Relaxed structures from a DFT study of these cases:
- the reaction C6H6N* + H2 → aniline + H* at a full inhibitor layer of aniline (bound by aniline + OH* → C6H6N* + H2O; 2.3 per nm²) on hydroxylated monoclinic ZrO2(-111), with 4.5 bridging OH per nm²
- H2 adsorbed on a full inhibitor layer of aniline (bound by aniline + OH* → C6H6N* + H2O; 2.3 per nm²) on hydroxylated monoclinic ZrO2(-111), with 4.5 bridging OH per nm²

They can include metastable forms and reference structures, such as a clean host or a free molecule. Learned potentials proposed many of the starting structures, and made any amorphous part.

A slab (C18H29N3O75Zr36), relaxed in r2SCAN+rVV10 with the first 45 atoms held:
161
Lattice="11.9703 0 0 -4.9808 11.1149 0 0 0 30" pbc="T T F"
H 0.136 2.003 6.001
H 6.455 5.707 6.001
H 0.808 9.414 6
H 7.439 2.711 6.131
H 1.79 6.416 6.131
H -3.862 10.115 6.135
O -0.314 2.757 6.399
O 6.005 6.461 6.4
O 0.357 10.167 6.4
O 7.946 3.331 6.665
O 2.297 7.037 6.664
O -3.355 10.739 6.665
O 10.665 0.424 7.316
O 5.014 4.129 7.315
O -0.636 7.834 7.316
O 4.149 0.677 7.63
O 8.146 0.699 7.563
Zr 9.684 2.355 7.648
O -1.501 4.382 7.631
O 2.496 4.404 7.561
Zr 4.033 6.059 7.648
O -3.155 8.109 7.562
O 4.819 8.087 7.63
Zr -1.617 9.764 7.648
Zr 3.741 2.632 8.046
Zr -1.91 6.337 8.046
Zr 4.411 10.042 8.046
Zr 6.226 0.108 8.101
Zr 0.575 3.813 8.1
Zr 6.894 7.518 8.101
O 1.751 2.014 8.175
O 8.07 5.719 8.178
O 2.42 9.424 8.178
Zr 0.501 0.4 8.405
Zr 6.821 4.106 8.405
Zr 1.17 7.811 8.405
O 5.89 2.14 8.743
O 0.24 5.845 8.743
O 6.559 9.55 8.743
O -0.659 2.231 9.026
O 5.661 5.936 9.027
O 0.01 9.641 9.027
O 8.57 3.07 9.241
O 2.919 6.775 9.241
O -2.731 10.48 9.241
O 3.798 3.022 9.988
O -1.853 6.726 9.99
O 4.464 10.432 9.991
O 6.682 0.18 10.31
O 1.029 3.884 10.307
O 7.347 7.591 10.307
O 0.249 0.319 10.537
O 6.568 4.022 10.541
O 0.92 7.731 10.54
Zr 5.552 2.033 10.867
Zr -0.102 5.74 10.865
Zr 6.213 9.447 10.871
O 4.248 0.467 11.046
O 4.913 7.878 11.048
Zr -0.258 2.322 11.125
O -1.403 4.175 11.057
Zr 6.061 6.034 11.131
Zr 0.413 9.739 11.133
Zr 8.616 3.54 11.264
Zr 2.967 7.248 11.269
Zr -2.681 10.951 11.263
O 9.752 1.738 11.418
O 4.103 5.441 11.429
O -1.544 9.149 11.425
Zr 8.441 0.162 11.603
Zr 2.786 3.868 11.589
Zr -2.866 7.577 11.591
O 1.812 1.861 11.893
O 8.126 5.572 11.89
O 2.471 9.274 11.905
O 7.302 1.979 12.076
O 1.651 5.689 12.068
O -3.996 9.397 12.059
O 4.538 2.933 12.463
O -1.096 6.662 12.464
O 5.209 10.355 12.47
O -0.184 2.797 13.132
O 6.14 6.537 13.136
O 0.487 10.235 13.147
O 8.933 3.631 13.448
O 3.285 7.335 13.464
O -2.345 11.041 13.465
O 8.13 0.058 13.742
O 2.472 3.764 13.72
O -3.172 7.471 13.716
Zr 1.547 1.757 14.04
Zr 7.856 5.472 14.037
Zr 2.21 9.177 14.056
O 0.237 0.218 14.272
O 6.538 3.914 14.257
Zr 7.704 2.074 14.38
Zr 4.554 3.326 14.442
Zr 2.06 5.767 14.369
Zr -1.097 7.017 14.449
O 0.908 7.615 14.355
Zr -3.588 9.483 14.365
O 0.085 5.182 14.539
O 6.4 8.906 14.531
Zr 5.22 10.714 14.474
O 5.747 1.484 14.588
Zr -1.25 3.577 14.606
Zr 5.086 7.3 14.642
Zr -0.573 10.985 14.651
O 9.78 1.664 14.959
O 4.121 5.361 14.955
O -1.522 9.052 14.967
O -2.348 5.405 15.14
O 3.305 1.721 15.157
O 3.968 9.1 15.155
O 0.418 2.684 15.719
O 6.747 6.383 15.684
O 1.081 10.088 15.717
H 0.952 3.291 16.246
H 0.945 9.459 16.442
H 11.543 0.65 16.549
N 7.766 2.663 16.488
H 6.661 5.83 16.474
N 2.004 6.022 16.541
N -3.685 9.735 16.504
H 5.16 2.233 16.681
H -0.603 5.565 16.767
H 8.703 2.724 16.872
H 2.943 6.123 16.917
H -3.011 9.108 16.935
C 6.225 10.882 17.083
C 5.491 3.135 17.182
C 6.882 3.384 17.249
C -0.278 6.482 17.234
C 7.118 9.794 17.231
C 1.104 6.772 17.264
H 9.332 0.652 17.638
H 3.52 3.661 17.83
C 5.01 10.914 17.77
C 4.577 3.897 17.902
H -2.257 6.993 17.853
C -1.208 7.273 17.902
C 1.497 7.881 18.043
C 7.298 4.407 18.131
H 2.552 8.138 18.091
C 6.732 8.766 18.114
H 6.916 0.626 18.248
H 8.361 4.606 18.234
H 7.394 7.915 18.239
C -0.804 8.381 18.636
C 4.645 9.883 18.622
C 5.005 4.933 18.723
C 0.562 8.658 18.714
C 6.377 5.155 18.849
C 5.526 8.816 18.794
H 6.772 0.703 18.975
H -1.524 9.001 19.154
H 3.706 9.921 19.16
H 4.293 5.522 19.287
H 0.904 9.506 19.296
H 6.737 5.928 19.52
H 5.265 8.007 19.468

A slab (C12H22N2O75Zr36), relaxed in r2SCAN+rVV10 with the first 45 atoms held:
147
Lattice="11.9703 0 0 -4.9808 11.1149 0 0 0 30" pbc="T T F"
H 0.136 2.003 6.001
H 6.455 5.707 6.001
H 0.808 9.414 6
H 7.439 2.71 6.131
H 1.79 6.416 6.131
H -3.862 10.115 6.135
O -0.314 2.757 6.399
O 6.005 6.461 6.4
O 0.357 10.167 6.4
O 7.946 3.331 6.665
O 2.297 7.037 6.664
O -3.355 10.739 6.665
O 10.665 0.424 7.316
O 5.014 4.129 7.315
O -0.636 7.834 7.316
O 4.15 0.677 7.63
O 8.146 0.699 7.563
Zr 9.684 2.355 7.648
O -1.501 4.382 7.631
O 2.496 4.404 7.561
Zr 4.033 6.059 7.648
O -3.154 8.109 7.562
O 4.819 8.087 7.63
Zr -1.617 9.764 7.648
Zr 3.741 2.632 8.046
Zr -1.91 6.337 8.046
Zr 4.411 10.042 8.046
Zr 6.226 0.108 8.101
Zr 0.575 3.813 8.1
Zr 6.894 7.518 8.101
O 1.75 2.014 8.175
O 8.07 5.719 8.178
O 2.42 9.424 8.178
Zr 0.501 0.4 8.405
Zr 6.821 4.106 8.405
Zr 1.17 7.811 8.405
O 5.89 2.14 8.743
O 0.24 5.845 8.743
O 6.559 9.55 8.743
O -0.659 2.231 9.026
O 5.661 5.936 9.027
O 0.01 9.641 9.027
O 8.57 3.07 9.241
O 2.919 6.775 9.241
O -2.731 10.48 9.241
O 3.797 3.011 9.99
O -1.857 6.715 9.989
O 4.458 10.426 9.993
O 6.68 0.176 10.316
O 1.028 3.878 10.304
O 7.343 7.591 10.306
O 0.247 0.319 10.537
O 6.569 4.021 10.543
O 0.923 7.729 10.536
Zr 5.553 2.033 10.872
Zr -0.097 5.735 10.854
Zr 6.209 9.449 10.873
O 4.255 0.466 11.079
Zr -0.259 2.319 11.131
O -1.4 4.18 11.077
Zr 6.062 6.03 11.133
O 4.914 7.877 11.062
Zr 0.412 9.735 11.131
Zr 8.616 3.539 11.267
Zr 2.968 7.244 11.27
Zr -2.685 10.949 11.266
O 9.747 1.738 11.41
O 4.102 5.439 11.424
O -1.556 9.153 11.397
Zr 8.441 0.157 11.611
Zr 2.79 3.86 11.587
Zr -2.874 7.587 11.581
O 1.809 1.854 11.903
O 8.131 5.572 11.892
O 2.468 9.268 11.915
O 7.306 1.977 12.08
O 1.648 5.682 12.063
O -4.001 9.398 12.059
O -1.06 6.727 12.443
O 4.546 2.944 12.466
O 5.212 10.369 12.471
O -0.206 2.76 13.137
O 6.135 6.513 13.14
O 0.458 10.135 13.166
O 8.927 3.639 13.463
O 3.252 7.33 13.468
O -2.356 11.015 13.476
O 2.474 3.75 13.706
O -3.17 7.466 13.701
O 8.111 0.038 13.751
Zr 7.851 5.467 14.044
Zr 1.528 1.753 14.055
Zr 2.207 9.154 14.072
O 0.238 0.205 14.318
O 6.531 3.904 14.273
Zr 7.702 2.067 14.384
O 0.038 5.184 14.429
Zr 2.051 5.718 14.372
Zr -1.095 6.995 14.409
Zr -3.595 9.468 14.384
Zr 4.544 3.323 14.455
O 6.393 8.89 14.501
Zr 5.214 10.707 14.482
O 5.74 1.454 14.554
Zr -1.249 3.579 14.623
Zr 5.078 7.289 14.643
O 0.959 7.563 14.626
Zr -0.583 10.977 14.647
O 9.773 1.65 14.95
O 4.107 5.377 14.959
O -1.527 9.025 15.014
O 3.304 1.71 15.146
O 3.966 9.087 15.15
O -2.338 5.439 15.161
O 0.441 2.754 15.706
O 6.741 6.37 15.681
O 1.058 10.084 15.751
H 0.987 3.487 16.071
H 1.828 5.084 16.204
H 0.811 9.352 16.327
N 7.763 2.644 16.485
H 6.642 5.815 16.469
N -3.748 9.679 16.526
H 11.54 0.648 16.627
H 5.168 2.174 16.65
H 8.694 2.701 16.882
H -3.128 8.997 16.954
C 6.168 10.857 17.078
C 5.476 3.08 17.159
C 6.862 3.347 17.247
C 7.017 9.732 17.195
H 9.258 0.633 17.572
C 4.907 10.872 17.682
H 3.487 3.586 17.77
C 4.54 3.824 17.87
C 6.549 8.657 17.976
C 7.255 4.371 18.136
H 7.182 7.783 18.084
H 8.312 4.591 18.248
C 4.453 9.786 18.415
C 5.297 8.688 18.57
C 4.946 4.855 18.706
C 6.312 5.097 18.852
H 3.47 9.798 18.867
H 4.969 7.835 19.153
H 4.218 5.434 19.257
H 6.651 5.871 19.533

A slab (C18H27N3O75Zr36), relaxed in r2SCAN+rVV10 with the first 45 atoms held:
159
Lattice="11.9703 0 0 -4.9808 11.1149 0 0 0 30" pbc="T T F"
H 0.136 2.003 6.001
H 6.455 5.707 6.001
H 0.808 9.414 6
H 7.439 2.711 6.131
H 1.79 6.416 6.131
H -3.862 10.115 6.135
O -0.314 2.757 6.399
O 6.005 6.461 6.4
O 0.357 10.167 6.4
O 7.946 3.331 6.665
O 2.297 7.037 6.664
O -3.355 10.739 6.665
O 10.665 0.424 7.316
O 5.014 4.129 7.315
O -0.636 7.834 7.316
O 4.149 0.677 7.63
O 8.146 0.699 7.563
Zr 9.684 2.355 7.648
O -1.501 4.382 7.631
O 2.496 4.404 7.561
Zr 4.033 6.059 7.648
O -3.155 8.109 7.562
O 4.819 8.087 7.63
Zr -1.617 9.764 7.648
Zr 3.741 2.632 8.046
Zr -1.91 6.337 8.046
Zr 4.411 10.042 8.046
Zr 6.226 0.108 8.101
Zr 0.575 3.813 8.1
Zr 6.894 7.518 8.101
O 1.751 2.014 8.175
O 8.07 5.719 8.178
O 2.42 9.424 8.178
Zr 0.501 0.4 8.405
Zr 6.821 4.106 8.405
Zr 1.17 7.811 8.405
O 5.89 2.14 8.743
O 0.24 5.845 8.743
O 6.559 9.55 8.743
O -0.659 2.231 9.026
O 5.661 5.936 9.027
O 0.01 9.641 9.027
O 8.57 3.07 9.241
O 2.919 6.775 9.241
O -2.731 10.48 9.241
O 3.798 3.022 9.989
O -1.853 6.726 9.99
O 4.464 10.432 9.991
O 6.682 0.18 10.31
O 1.029 3.884 10.307
O 7.347 7.591 10.307
O 0.249 0.319 10.537
O 6.568 4.022 10.541
O 0.92 7.73 10.54
Zr 5.552 2.033 10.867
Zr -0.102 5.74 10.865
Zr 6.213 9.447 10.871
O 4.248 0.468 11.045
O 4.913 7.878 11.049
Zr -0.258 2.322 11.125
O -1.403 4.175 11.056
Zr 6.061 6.033 11.131
Zr 0.413 9.739 11.132
Zr 8.615 3.54 11.265
Zr 2.967 7.247 11.269
Zr -2.681 10.951 11.263
O 9.752 1.738 11.418
O 4.103 5.441 11.428
O -1.545 9.149 11.425
Zr 8.441 0.163 11.603
Zr 2.786 3.868 11.59
Zr -2.866 7.577 11.591
O 1.811 1.861 11.893
O 8.126 5.572 11.89
O 2.472 9.274 11.904
O 7.303 1.98 12.076
O 1.65 5.689 12.069
O -3.996 9.396 12.06
O 4.539 2.935 12.463
O -1.097 6.659 12.465
O 5.209 10.356 12.469
O -0.183 2.8 13.132
O 6.14 6.534 13.136
O 0.487 10.235 13.145
O 8.932 3.632 13.449
O 3.285 7.334 13.464
O -2.346 11.041 13.464
O 8.131 0.059 13.741
O 2.473 3.764 13.721
O -3.173 7.471 13.716
Zr 1.547 1.757 14.04
Zr 7.856 5.472 14.038
Zr 2.21 9.177 14.055
O 0.236 0.218 14.272
O 6.54 3.914 14.267
Zr 7.704 2.073 14.383
Zr 4.555 3.324 14.443
Zr 2.061 5.767 14.371
Zr -1.096 7.018 14.449
O 0.908 7.615 14.351
Zr -3.589 9.483 14.364
O 0.086 5.184 14.548
O 6.399 8.905 14.528
Zr 5.22 10.714 14.474
O 5.746 1.484 14.582
Zr -1.25 3.578 14.607
Zr 5.086 7.299 14.643
Zr -0.573 10.985 14.648
O 9.781 1.665 14.958
O 4.123 5.36 14.957
O -1.524 9.053 14.966
O -2.348 5.406 15.143
O 3.305 1.719 15.157
O 3.968 9.1 15.155
O 0.418 2.683 15.719
O 6.747 6.383 15.686
O 1.081 10.089 15.709
H 0.952 3.291 16.247
H 0.954 9.468 16.442
H 11.542 0.655 16.549
N 7.766 2.646 16.495
H 6.654 5.823 16.471
N 2.011 6.032 16.542
N -3.692 9.735 16.504
H 5.165 2.194 16.69
H -0.6 5.594 16.789
H 8.704 2.721 16.873
H 2.952 6.127 16.914
H -3.022 9.104 16.935
C 6.22 10.887 17.081
C 5.488 3.098 17.192
C -0.265 6.514 17.244
C 7.108 9.795 17.227
C 6.877 3.361 17.256
C 1.119 6.795 17.261
H 9.328 0.662 17.634
H 3.513 3.613 17.836
C 5.004 10.924 17.766
C 4.568 3.858 17.906
H -2.235 7.049 17.873
C -1.184 7.323 17.907
C 1.526 7.914 18.02
C 7.284 4.396 18.128
H 2.582 8.165 18.054
C 6.715 8.766 18.106
H 8.345 4.608 18.228
H 7.371 7.91 18.227
C -0.767 8.44 18.619
C 4.634 9.893 18.617
C 4.986 4.905 18.718
C 0.6 8.711 18.681
C 6.356 5.141 18.842
C 5.509 8.82 18.785
H -1.481 9.074 19.13
H 0.952 9.57 19.243
H 3.697 9.934 19.157
H 4.269 5.492 19.278
H 6.709 5.923 19.506
H 5.242 8.009 19.456

A slab (C12H22N2O75Zr36), relaxed in r2SCAN+rVV10 with the first 45 atoms held:
147
Lattice="11.9703 0 0 -4.9808 11.1149 0 0 0 30" pbc="T T F"
H 0.136 2.003 6.001
H 6.455 5.707 6.001
H 0.808 9.414 6
H 7.439 2.711 6.131
H 1.79 6.416 6.131
H -3.862 10.115 6.135
O -0.314 2.757 6.399
O 6.005 6.461 6.4
O 0.357 10.167 6.4
O 7.946 3.331 6.665
O 2.297 7.037 6.664
O -3.355 10.739 6.665
O 10.665 0.424 7.316
O 5.014 4.129 7.315
O -0.636 7.834 7.316
O 4.149 0.677 7.63
O 8.146 0.699 7.563
Zr 9.684 2.355 7.648
O -1.501 4.382 7.631
O 2.496 4.404 7.561
Zr 4.033 6.059 7.648
O -3.155 8.109 7.562
O 4.819 8.087 7.63
Zr -1.617 9.764 7.648
Zr 3.741 2.632 8.046
Zr -1.91 6.337 8.046
Zr 4.411 10.042 8.046
Zr 6.226 0.108 8.101
Zr 0.575 3.813 8.1
Zr 6.894 7.518 8.101
O 1.751 2.014 8.175
O 8.07 5.719 8.178
O 2.42 9.424 8.178
Zr 0.501 0.4 8.405
Zr 6.821 4.106 8.405
Zr 1.17 7.811 8.405
O 5.89 2.14 8.743
O 0.24 5.845 8.743
O 6.559 9.55 8.743
O -0.659 2.231 9.026
O 5.661 5.936 9.027
O 0.01 9.641 9.027
O 8.57 3.07 9.241
O 2.919 6.775 9.241
O -2.731 10.48 9.241
O 3.803 3.027 9.987
O -1.851 6.741 9.985
O 4.461 10.423 9.992
O 6.687 0.188 10.315
O 1.031 3.884 10.308
O 7.345 7.594 10.305
O 0.246 0.322 10.54
O 6.567 4.02 10.543
O 0.919 7.734 10.538
Zr 5.552 2.027 10.854
Zr -0.1 5.746 10.861
Zr 6.217 9.444 10.866
O 4.241 0.466 11.006
O -1.402 4.177 11.025
O 4.912 7.871 11.049
Zr -0.272 2.33 11.147
Zr 6.063 6.033 11.139
Zr 0.405 9.744 11.135
Zr 8.621 3.559 11.25
Zr 2.967 7.243 11.273
Zr -2.685 10.96 11.267
O 9.74 1.738 11.411
O 4.11 5.427 11.447
O -1.538 9.158 11.45
Zr 8.443 0.156 11.602
Zr 2.772 3.866 11.579
Zr -2.87 7.58 11.589
O 1.792 1.871 11.899
O 8.13 5.588 11.883
O 2.459 9.266 11.908
O 7.304 1.99 12.098
O 1.65 5.693 12.063
O -3.994 9.401 12.057
O 4.512 2.865 12.457
O -1.099 6.658 12.452
O 5.208 10.342 12.463
O 6.16 6.553 13.139
O 0.509 10.342 13.145
O -0.218 2.805 13.165
O 8.984 3.665 13.387
O 3.304 7.318 13.471
O -2.337 11.063 13.464
O 8.121 0.054 13.726
O 2.478 3.778 13.707
O -3.166 7.486 13.716
Zr 1.528 1.772 14.041
Zr 7.881 5.462 14.049
O 6.515 3.94 14.104
Zr 2.224 9.186 14.054
O 0.244 0.208 14.264
Zr 7.732 2.122 14.298
O 0.913 7.627 14.298
Zr 4.561 3.328 14.396
Zr 2.051 5.765 14.38
Zr -1.082 7.038 14.427
Zr -3.575 9.495 14.364
O 6.414 8.885 14.548
Zr 5.223 10.703 14.462
O 0.095 5.182 14.568
Zr 5.097 7.295 14.64
Zr -1.309 3.579 14.678
Zr -0.557 11.012 14.67
O 5.819 1.584 14.823
O 9.778 1.609 14.892
O 4.143 5.326 15.007
O -1.504 9.095 14.959
O 3.318 1.737 15.133
O -2.306 5.471 15.114
O 3.973 9.098 15.153
O 0.399 2.666 15.731
O 6.743 6.33 15.716
O 1.093 10.077 15.702
H 8.29 3.331 15.784
H 0.925 3.225 16.315
H 6.545 5.656 16.373
H 0.969 9.464 16.442
H 11.588 0.677 16.543
N 2.034 6.139 16.53
N -3.687 9.733 16.508
H -0.571 5.683 16.766
H 2.973 6.243 16.901
H -3.027 9.093 16.942
C 6.247 10.92 17.078
C -0.243 6.599 17.236
C 7.11 9.809 17.225
C 1.138 6.89 17.257
H 9.398 0.76 17.642
C 5.036 10.991 17.766
H -2.213 7.096 17.89
C -1.166 7.383 17.921
C 1.538 7.997 18.035
H 2.592 8.254 18.073
C 6.69 8.787 18.101
H 7.326 7.916 18.23
C 4.638 9.969 18.615
C -0.757 8.491 18.652
C 0.608 8.772 18.716
C 5.484 8.872 18.78
H -1.474 9.107 19.18
H 3.705 10.034 19.159
H 0.955 9.623 19.294
H 5.199 8.07 19.454
